Relaxed structures from a DFT study of CH3C(CH)NCHCHNC(CH2)CH3 adsorbed on Al/Ni-terminated NiAl(110)

They can include metastable forms and reference structures, such as a clean host or a free molecule. Learned potentials proposed many of the starting structures, and made any amorphous part.

A slab (Al56C8H11N2Ni56), relaxed in rev-vdW-DF2 with the first 56 atoms held:
133
Lattice="14.112 0 0 -4.704 11.6418 0 0 0 22.5" pbc="T T F"
Ni 0 0 6
Ni 7.056 0 6
Al 4.704 0.832 6
Al 11.76 0.832 6
Ni 2.352 1.663 6
Ni 9.408 1.663 6
Al 0 2.495 6
Al 7.056 2.495 6
Ni 4.704 3.326 6
Ni 11.76 3.326 6
Al 2.352 4.158 6
Al 9.408 4.158 6
Ni 0 4.989 6
Ni 7.056 4.989 6
Al -2.352 5.821 6
Al 4.704 5.821 6
Ni 2.352 6.652 6
Ni 9.408 6.652 6
Al 0 7.484 6
Al 7.056 7.484 6
Ni -2.352 8.316 6
Ni 4.704 8.316 6
Al 2.352 9.147 6
Al 9.408 9.147 6
Ni 0 9.979 6
Ni 7.056 9.979 6
Al -2.352 10.81 6
Al 4.704 10.81 6
Ni 3.528 0 8.037
Ni 10.584 0 8.037
Al 1.176 0.832 8.037
Al 8.232 0.832 8.037
Ni 5.88 1.663 8.037
Ni 12.936 1.663 8.037
Al 3.528 2.495 8.037
Al 10.584 2.495 8.037
Ni 1.176 3.326 8.037
Ni 8.232 3.326 8.037
Al -1.176 4.158 8.037
Al 5.88 4.158 8.037
Ni 3.528 4.989 8.037
Ni 10.584 4.989 8.037
Al 1.176 5.821 8.037
Al 8.232 5.821 8.037
Ni -1.176 6.652 8.037
Ni 5.88 6.652 8.037
Al 3.528 7.484 8.037
Al 10.584 7.484 8.037
Ni 1.176 8.316 8.037
Ni 8.232 8.316 8.037
Al -1.176 9.147 8.037
Al 5.88 9.147 8.037
Ni -3.528 9.979 8.037
Ni 3.528 9.979 8.037
Al 1.176 10.81 8.037
Al 8.232 10.81 8.037
Ni 9.412 1.668 10.035
Ni 11.767 3.322 10.048
Al 2.34 4.165 10.038
Al 9.428 4.159 10.046
Ni -0.006 4.971 10.047
Ni 2.348 6.659 10.027
Al 7.072 7.49 10.041
Ni -2.36 8.297 10.018
Al 9.413 9.151 10.017
Ni 7.057 9.995 10.037
Ni 9.39 11.635 10.03
Ni 7.025 0.028 10.064
Al 4.677 0.835 10.129
Al 11.759 0.838 10.066
Ni 2.382 1.665 10.111
Al -0.002 2.486 10.051
Al 7.045 2.494 10.088
Ni 4.711 3.339 10.147
Ni 7.068 4.982 10.108
Al 4.731 5.845 10.101
Al 11.76 5.815 10.053
Ni 9.394 6.65 10.072
Al -0.002 7.467 10.059
Ni 4.724 8.324 10.053
Al 2.347 9.15 10.053
Ni -0.048 9.99 10.077
Al -2.369 10.808 10.058
Al 4.69 10.829 10.064
Ni 8.294 3.339 11.945
Ni 3.465 5.011 11.938
Ni 8.286 8.416 11.93
Ni 10.585 0.044 11.99
Ni 12.941 1.666 11.996
Ni 1.161 3.312 11.973
Ni 10.617 4.975 11.989
Ni -1.181 6.581 11.989
Ni 5.937 6.866 12.035
Ni 1.18 8.287 11.98
Ni -3.574 9.918 11.959
Ni 3.504 10.001 11.987
Al 1.146 0.817 12.119
Ni 5.909 1.665 12.08
Al -1.188 8.998 12.129
Al 1.174 10.755 12.094
Al 8.241 0.85 12.193
Al 10.595 2.502 12.213
Al 3.495 2.594 12.22
Al -1.167 4.129 12.219
Al 1.169 5.809 12.199
Al 8.309 5.793 12.219
Al 3.529 7.503 12.174
Al 10.602 7.459 12.184
Al 5.853 9.26 12.156
Al 8.225 10.845 12.211
Ni -1.27 11.411 12.162
Al 5.896 4.228 12.253
N 4.562 1.801 13.707
C 7.053 6.582 13.662
C 2.768 0.157 14.042
C 4.182 0.408 13.966
N 5.956 4.515 14.195
H 7.495 7.457 14.155
H 2.131 1.026 14.278
H -2.268 10.885 14.542
C 6.557 5.659 14.604
H 1.455 11.407 14.661
H 0.165 10.18 14.831
C 4.794 2.48 14.914
C 0.387 11.256 14.893
C 5.402 3.669 15.133
H 4.394 1.986 15.803
H 0.234 11.561 15.943
C 6.709 5.957 16.072
H 5.42 3.994 16.172
H 7.287 6.877 16.208
H 7.222 5.138 16.599
H 5.727 6.096 16.554

A slab (Al56C8H11N2Ni56), relaxed in rev-vdW-DF2 with the first 56 atoms held:
133
Lattice="14.112 0 0 -4.704 11.6418 0 0 0 22.5" pbc="T T F"
Ni 0 0 6
Ni 7.056 0 6
Al 4.704 0.832 6
Al 11.76 0.832 6
Ni 2.352 1.663 6
Ni 9.408 1.663 6
Al 0 2.495 6
Al 7.056 2.495 6
Ni 4.704 3.326 6
Ni 11.76 3.326 6
Al 2.352 4.158 6
Al 9.408 4.158 6
Ni 0 4.989 6
Ni 7.056 4.989 6
Al -2.352 5.821 6
Al 4.704 5.821 6
Ni 2.352 6.652 6
Ni 9.408 6.652 6
Al 0 7.484 6
Al 7.056 7.484 6
Ni -2.352 8.316 6
Ni 4.704 8.316 6
Al 2.352 9.147 6
Al 9.408 9.147 6
Ni 0 9.979 6
Ni 7.056 9.979 6
Al -2.352 10.81 6
Al 4.704 10.81 6
Ni 3.528 0 8.037
Ni 10.584 0 8.037
Al 1.176 0.832 8.037
Al 8.232 0.832 8.037
Ni 5.88 1.663 8.037
Ni 12.936 1.663 8.037
Al 3.528 2.495 8.037
Al 10.584 2.495 8.037
Ni 1.176 3.326 8.037
Ni 8.232 3.326 8.037
Al -1.176 4.158 8.037
Al 5.88 4.158 8.037
Ni 3.528 4.989 8.037
Ni 10.584 4.989 8.037
Al 1.176 5.821 8.037
Al 8.232 5.821 8.037
Ni -1.176 6.652 8.037
Ni 5.88 6.652 8.037
Al 3.528 7.484 8.037
Al 10.584 7.484 8.037
Ni 1.176 8.316 8.037
Ni 8.232 8.316 8.037
Al -1.176 9.147 8.037
Al 5.88 9.147 8.037
Ni -3.528 9.979 8.037
Ni 3.528 9.979 8.037
Al 1.176 10.81 8.037
Al 8.232 10.81 8.037
Al 4.717 0.849 10.045
Al 11.76 0.848 10.041
Ni 2.37 1.694 10.034
Ni 9.398 1.657 10.036
Al 0.019 2.487 10.05
Ni 4.708 3.331 10.039
Ni 7.051 4.972 10.017
Ni 2.349 6.658 10.027
Al 2.342 9.134 10.038
Ni 0.027 9.998 9.991
Ni 2.337 11.629 10.037
Al 7.05 2.484 10.059
Ni 11.774 3.347 10.061
Al 9.415 4.142 10.077
Al 2.365 4.173 10.06
Ni -0.002 5.007 10.065
Al -2.347 5.845 10.075
Al 4.702 5.819 10.062
Ni 9.366 6.65 10.1
Al -0.018 7.474 10.09
Al 7.028 7.476 10.051
Ni 4.711 8.325 10.084
Ni 7.035 9.964 10.121
Al -2.334 10.843 10.052
Al 4.678 10.814 10.05
Ni 9.401 11.601 10.145
Ni -2.378 8.347 10.154
Al 9.386 9.161 10.169
Ni 10.536 0.047 11.937
Ni 3.613 0.087 11.98
Ni 5.872 1.659 11.997
Ni 12.944 1.674 11.983
Ni 8.204 3.242 11.996
Ni 1.215 3.357 11.986
Ni 10.611 4.939 12.031
Ni 3.561 4.994 12.003
Ni 5.853 6.582 12.001
Ni 1.209 8.32 11.988
Al -1.038 9.195 12.047
Ni 3.437 9.977 11.966
Al 1.209 0.923 12.148
Al -1.106 4.103 12.117
Al 8.214 5.653 12.132
Al 10.478 7.467 12.068
Ni 8.081 8.047 12.123
Ni -3.257 10.136 12.136
Al 8.208 0.804 12.199
Al 3.546 2.527 12.217
Al 10.58 2.462 12.168
Al 5.883 4.127 12.203
Al 1.241 5.825 12.168
Ni -1.128 6.596 12.172
Al 3.502 7.473 12.165
Al 5.712 9.271 12.228
Al 1.174 10.829 12.223
Al 8.119 10.88 12.191
N 8.605 9.667 13.64
C 6.659 8.269 13.656
C -2.085 5.581 13.789
H 10.944 5.26 13.86
N -3.051 7.777 13.892
C 9.946 10.003 14.002
C -1.921 6.995 14.12
C 7.897 8.639 14.23
C -3.057 9.134 14.151
H 6.129 7.518 14.257
H -1.481 4.906 14.413
H -4.079 10.962 14.524
H -2.223 9.556 14.724
H -0.484 8.374 15.026
H -0.113 6.661 15.231
C -0.935 7.387 15.193
H 9.26 7.367 15.329
C 8.405 8.036 15.509
H 7.605 7.464 15.993
H -1.445 7.398 16.174
H 8.748 8.829 16.193

A slab (Al56C8H11N2Ni56), relaxed in rev-vdW-DF2 with the first 56 atoms held:
133
Lattice="14.112 0 0 -4.704 11.6418 0 0 0 22.5" pbc="T T F"
Ni 0 0 6
Ni 7.056 0 6
Al 4.704 0.832 6
Al 11.76 0.832 6
Ni 2.352 1.663 6
Ni 9.408 1.663 6
Al 0 2.495 6
Al 7.056 2.495 6
Ni 4.704 3.326 6
Ni 11.76 3.326 6
Al 2.352 4.158 6
Al 9.408 4.158 6
Ni 0 4.989 6
Ni 7.056 4.989 6
Al -2.352 5.821 6
Al 4.704 5.821 6
Ni 2.352 6.652 6
Ni 9.408 6.652 6
Al 0 7.484 6
Al 7.056 7.484 6
Ni -2.352 8.316 6
Ni 4.704 8.316 6
Al 2.352 9.147 6
Al 9.408 9.147 6
Ni 0 9.979 6
Ni 7.056 9.979 6
Al -2.352 10.81 6
Al 4.704 10.81 6
Ni 3.528 0 8.037
Ni 10.584 0 8.037
Al 1.176 0.832 8.037
Al 8.232 0.832 8.037
Ni 5.88 1.663 8.037
Ni 12.936 1.663 8.037
Al 3.528 2.495 8.037
Al 10.584 2.495 8.037
Ni 1.176 3.326 8.037
Ni 8.232 3.326 8.037
Al -1.176 4.158 8.037
Al 5.88 4.158 8.037
Ni 3.528 4.989 8.037
Ni 10.584 4.989 8.037
Al 1.176 5.821 8.037
Al 8.232 5.821 8.037
Ni -1.176 6.652 8.037
Ni 5.88 6.652 8.037
Al 3.528 7.484 8.037
Al 10.584 7.484 8.037
Ni 1.176 8.316 8.037
Ni 8.232 8.316 8.037
Al -1.176 9.147 8.037
Al 5.88 9.147 8.037
Ni -3.528 9.979 8.037
Ni 3.528 9.979 8.037
Al 1.176 10.81 8.037
Al 8.232 10.81 8.037
Ni 0.033 0.038 10.005
Al 4.696 0.815 10.048
Ni 9.427 1.642 10.031
Ni 2.353 1.67 10.039
Ni 11.772 3.34 10.04
Al 9.418 4.163 10.048
Ni 0.002 4.997 10.05
Al 4.654 5.786 10.009
Ni 2.324 6.646 10.023
Ni -2.332 8.333 10.029
Ni 4.67 8.311 10.027
Ni -0.008 9.965 10.047
Al -2.335 10.825 10.048
Ni 2.357 11.614 10.047
Al 11.761 0.836 10.089
Al 0.006 2.51 10.063
Al 7.047 2.487 10.061
Ni 4.707 3.303 10.075
Al 2.339 4.147 10.054
Al -2.341 5.832 10.054
Ni 9.407 6.681 10.109
Al -0.006 7.481 10.058
Al 7.091 7.478 10.137
Al 2.342 9.139 10.082
Al 9.429 9.173 10.067
Al 4.72 10.808 10.074
Ni 7.027 4.968 10.178
Ni 7.06 9.959 10.17
Ni 8.265 3.303 11.944
Ni 5.705 6.527 11.883
Ni 5.853 1.601 11.969
Ni 12.972 1.725 12
Ni 1.179 3.339 12
Ni 3.485 4.951 11.972
Ni 10.615 5.009 11.974
Ni -1.152 6.652 11.996
Ni 1.128 8.294 11.992
Ni -3.439 10.042 11.98
Ni -1.175 11.636 11.995
Ni 10.572 0.072 12.116
Al 8.206 0.867 12.118
Al 10.672 7.502 12.144
Ni 8.414 8.48 12.148
Al 5.788 8.973 12.062
Ni 3.539 9.995 12.064
Al 8.319 10.932 12.076
Al 1.197 0.864 12.214
Al 3.512 2.474 12.199
Al 10.603 2.541 12.174
Al -1.168 4.181 12.213
Al 1.173 5.815 12.215
Al 8.281 5.773 12.192
Al 3.445 7.453 12.167
Al -1.165 9.148 12.227
Al 1.16 10.787 12.184
Al 5.822 4.066 12.395
C 4.46 10.979 13.523
N 7.503 6.424 13.856
N 6.209 9.354 13.88
C 8.096 7.72 14.068
H 8.626 0.053 14.184
C 7.506 9.003 14.181
C 5.68 10.607 14.166
H 7.272 3.826 14.424
C 6.35 4.428 14.443
C 6.606 5.83 14.649
H 9.062 7.639 14.582
H 8.13 9.733 14.713
H 5.597 3.997 15.11
H 5.22 7.383 15.176
H 7.253 11.632 15.267
C 6.196 11.346 15.375
H 10.33 0.629 15.53
C 5.857 6.628 15.668
H 5.236 5.981 16.297
H 6.564 7.183 16.306
H 6.109 10.713 16.275

A slab (Al56C8H11N2Ni56), relaxed in rev-vdW-DF2 with the first 56 atoms held:
133
Lattice="14.112 0 0 -4.704 11.6418 0 0 0 22.5" pbc="T T F"
Ni 0 0 6
Ni 7.056 0 6
Al 4.704 0.832 6
Al 11.76 0.832 6
Ni 2.352 1.663 6
Ni 9.408 1.663 6
Al 0 2.495 6
Al 7.056 2.495 6
Ni 4.704 3.326 6
Ni 11.76 3.326 6
Al 2.352 4.158 6
Al 9.408 4.158 6
Ni 0 4.989 6
Ni 7.056 4.989 6
Al -2.352 5.821 6
Al 4.704 5.821 6
Ni 2.352 6.652 6
Ni 9.408 6.652 6
Al 0 7.484 6
Al 7.056 7.484 6
Ni -2.352 8.316 6
Ni 4.704 8.316 6
Al 2.352 9.147 6
Al 9.408 9.147 6
Ni 0 9.979 6
Ni 7.056 9.979 6
Al -2.352 10.81 6
Al 4.704 10.81 6
Ni 3.528 0 8.037
Ni 10.584 0 8.037
Al 1.176 0.832 8.037
Al 8.232 0.832 8.037
Ni 5.88 1.663 8.037
Ni 12.936 1.663 8.037
Al 3.528 2.495 8.037
Al 10.584 2.495 8.037
Ni 1.176 3.326 8.037
Ni 8.232 3.326 8.037
Al -1.176 4.158 8.037
Al 5.88 4.158 8.037
Ni 3.528 4.989 8.037
Ni 10.584 4.989 8.037
Al 1.176 5.821 8.037
Al 8.232 5.821 8.037
Ni -1.176 6.652 8.037
Ni 5.88 6.652 8.037
Al 3.528 7.484 8.037
Al 10.584 7.484 8.037
Ni 1.176 8.316 8.037
Ni 8.232 8.316 8.037
Al -1.176 9.147 8.037
Al 5.88 9.147 8.037
Ni -3.528 9.979 8.037
Ni 3.528 9.979 8.037
Al 1.176 10.81 8.037
Al 8.232 10.81 8.037
Al 11.769 0.841 10.038
Al 7.073 2.531 10.03
Ni 11.746 3.317 10.033
Ni 4.706 3.355 10.014
Ni 0.004 4.952 10.015
Ni 7.058 5.01 10.04
Ni 2.361 6.646 10.025
Al -0.016 7.444 10.017
Al 9.382 9.132 10.025
Ni 7.054 9.991 10.029
Ni 9.395 11.636 10.009
Ni 7.052 0.039 10.098
Al 4.685 0.821 10.1
Ni 2.361 1.654 10.079
Ni 9.407 1.653 10.074
Al -0.007 2.486 10.06
Al 2.353 4.165 10.066
Al 9.401 4.157 10.051
Al 4.71 5.846 10.064
Al 11.75 5.81 10.062
Ni 9.418 6.654 10.069
Al 7.052 7.489 10.063
Ni 4.703 8.363 10.091
Al 2.388 9.147 10.074
Ni -0.014 9.957 10.107
Al -2.328 10.824 10.114
Al 4.693 10.823 10.085
Ni -2.379 8.309 10.175
Ni 10.661 0.037 11.947
Ni 5.921 1.786 11.895
Ni 1.152 8.187 11.896
Ni -3.643 9.957 11.891
Ni 12.899 1.664 11.99
Ni 1.159 3.319 11.984
Ni 8.23 3.349 11.994
Ni 3.543 5.045 11.989
Ni 10.56 4.963 11.968
Ni -1.157 6.601 11.95
Ni 5.882 6.672 12
Ni 8.248 8.313 11.982
Al 1.24 10.664 12.041
Al 1.085 0.849 12.129
Al 3.534 2.615 12.131
Ni 3.628 9.994 12.13
Ni 3.434 0.192 12.227
Al 10.576 2.509 12.207
Al -1.187 4.134 12.176
Al 5.884 4.203 12.207
Al 1.176 5.777 12.194
Al 8.222 5.829 12.199
Al 3.526 7.506 12.194
Al -1.117 9.071 12.193
Al 5.943 9.144 12.181
Al 8.222 10.81 12.209
Al 8.242 0.883 12.258
Al 10.553 7.451 12.39
N 0.997 11.135 13.845
C 3.373 11.068 13.803
N -1.619 9.647 14.004
C 4.467 0.083 14.159
C -1.475 11.048 14.174
H -1.753 7.009 14.256
C -2.696 7.556 14.413
H 4.253 11.105 14.455
C 2.173 11.378 14.48
H 4.484 1.056 14.661
C -2.543 8.953 14.683
H -2.274 11.567 14.707
H 10.734 7.015 15.076
H -4.062 10.431 15.103
C -3.493 9.64 15.621
H 6.612 1.454 15.742
C 6.858 0.381 15.835
H 9.905 8.92 16.035
H 7.839 0.304 16.316
H -2.946 10.111 16.454
H 1.391 11.563 16.482
